Relaxed surfaces of CdAgAsS3 (P4322)

Miller indices refer to the conventional cell with roughly a = 5.5 Å, c = 33.5 Å. A slab's termination, or an adsorbate's site, needn't be the most stable one. Unless it was free, the lattice is the bulk crystal's, which may come from another functional.

A (001) slab (8 Ag, 8 As, 8 Cd and 24 S atoms), relaxed in r2SCAN:
48
Lattice="5.5068 0 0 0 5.5068 0 0 0 45.5364" pbc="T T F"
Ag 1.075 1.298 7.544
S 4.01 1.783 7.601
S 1.565 4.231 7.602
As 3.819 4.037 7.707
S 4.03 4.253 10.004
Cd 4.026 1.442 10.211
Cd 1.219 4.258 10.213
S 1.226 1.46 10.454
S 3.707 1.446 12.825
As 1.45 1.642 12.771
S 1.25 3.907 12.855
Ag 4.149 4.429 13.285
Ag 1.379 4.431 15.522
S 1.815 1.449 15.988
S 4.276 3.909 15.959
As 4.074 1.643 16.069
S 4.278 1.483 18.381
Cd 1.47 1.459 18.589
Cd 4.299 4.288 18.586
S 1.494 4.267 18.793
As 1.652 4.064 21.104
S 1.459 1.805 21.188
S 3.919 4.266 21.215
Ag 4.441 1.369 21.652
Ag 4.441 4.138 23.884
S 3.919 1.241 24.321
S 1.459 3.702 24.348
As 1.652 1.443 24.432
S 1.494 1.24 26.744
Cd 1.47 4.048 26.948
Cd 4.299 1.219 26.95
S 4.278 4.024 27.156
As 4.074 3.864 29.468
S 1.815 4.058 29.548
S 4.276 1.598 29.578
Ag 1.379 1.076 30.015
Ag 4.149 1.078 32.252
S 1.25 1.6 32.681
S 3.707 4.061 32.712
As 1.45 3.865 32.765
S 1.226 4.047 35.083
Cd 1.219 1.248 35.324
Cd 4.026 4.065 35.325
S 4.03 1.254 35.533
As 3.819 1.47 37.829
S 1.565 1.275 37.935
S 4.01 3.723 37.935
Ag 1.075 4.209 37.992

A (100) slab (16 Ag, 16 As, 16 Cd and 48 S atoms), relaxed in r2SCAN with the first 48 atoms held:
96
Lattice="5.5068 0 0 0 33.394 0 0 0 23.3289" pbc="T T F"
S 4.024 1.583 9.841
S 1.482 15.114 9.841
As 1.43 6.704 9.995
As 4.077 9.993 9.995
S 4.269 23.495 10.089
S 1.238 26.596 10.089
Cd 4.026 4.174 10.184
S 1.214 4.395 10.164
S 3.683 6.765 10.182
S 1.824 9.932 10.182
S 4.293 12.302 10.164
Cd 1.48 12.523 10.184
As 1.67 18.342 10.234
As 3.837 31.749 10.234
Ag 1.042 1.129 10.293
Ag 4.464 15.568 10.293
S 3.931 18.247 10.426
S 1.575 31.844 10.426
S 1.5 20.651 10.451
Cd 4.309 20.871 10.466
Cd 1.198 29.22 10.466
S 4.007 29.441 10.451
Ag 1.372 23.917 10.622
Ag 4.135 26.174 10.622
Ag 4.135 7.22 12.707
Ag 1.372 9.477 12.707
S 1.575 1.55 12.903
S 4.007 3.954 12.878
Cd 1.198 4.174 12.863
Cd 4.309 12.523 12.863
S 1.5 12.744 12.878
S 3.931 15.147 12.903
Ag 4.464 17.826 13.036
Ag 1.042 32.265 13.036
As 3.837 1.645 13.094
As 1.67 15.052 13.094
Cd 1.48 20.871 13.145
S 1.824 23.462 13.147
S 3.683 26.629 13.147
Cd 4.026 29.22 13.145
S 1.238 6.798 13.24
S 4.269 9.899 13.24
S 4.293 21.092 13.165
S 1.214 28.999 13.165
As 4.077 23.401 13.334
As 1.43 26.69 13.334
S 1.482 18.28 13.488
S 4.024 31.811 13.488
S 1.7 1.577 7.174
S 3.807 15.12 7.174
S 4.047 4.02 7.356
S 1.46 12.677 7.356
Cd 1.178 4.067 7.506
Cd 4.328 12.63 7.506
As 3.924 1.733 7.553
As 1.583 14.964 7.553
S 1.848 23.386 7.629
S 3.659 26.705 7.629
S 1.384 6.731 7.658
Ag 4.359 7.294 7.746
Ag 1.148 9.403 7.746
S 4.123 9.966 7.658
Cd 1.403 20.911 7.736
S 4.275 20.999 7.7
S 1.232 29.092 7.7
Cd 4.104 29.18 7.736
As 4.067 23.282 7.791
As 1.44 26.809 7.791
Ag 4.657 17.347 8.028
S 1.513 18.305 7.959
S 3.994 31.786 7.959
Ag 0.849 32.744 8.028
Ag 0.849 0.65 15.301
Ag 4.657 16.047 15.301
S 3.994 1.608 15.37
S 1.513 15.089 15.37
As 1.44 6.585 15.538
As 4.067 10.112 15.538
Cd 4.104 4.214 15.593
S 1.232 4.302 15.629
S 4.275 12.395 15.629
Cd 1.403 12.483 15.593
Ag 1.148 23.991 15.583
Ag 4.359 26.1 15.583
S 3.659 6.689 15.7
S 1.848 10.008 15.7
S 4.123 23.428 15.671
S 1.384 26.663 15.671
As 1.583 18.43 15.776
Cd 4.328 20.764 15.823
Cd 1.178 29.327 15.823
As 3.924 31.661 15.776
S 1.46 20.717 15.973
S 4.047 29.374 15.973
S 3.807 18.274 16.155
S 1.7 31.817 16.155
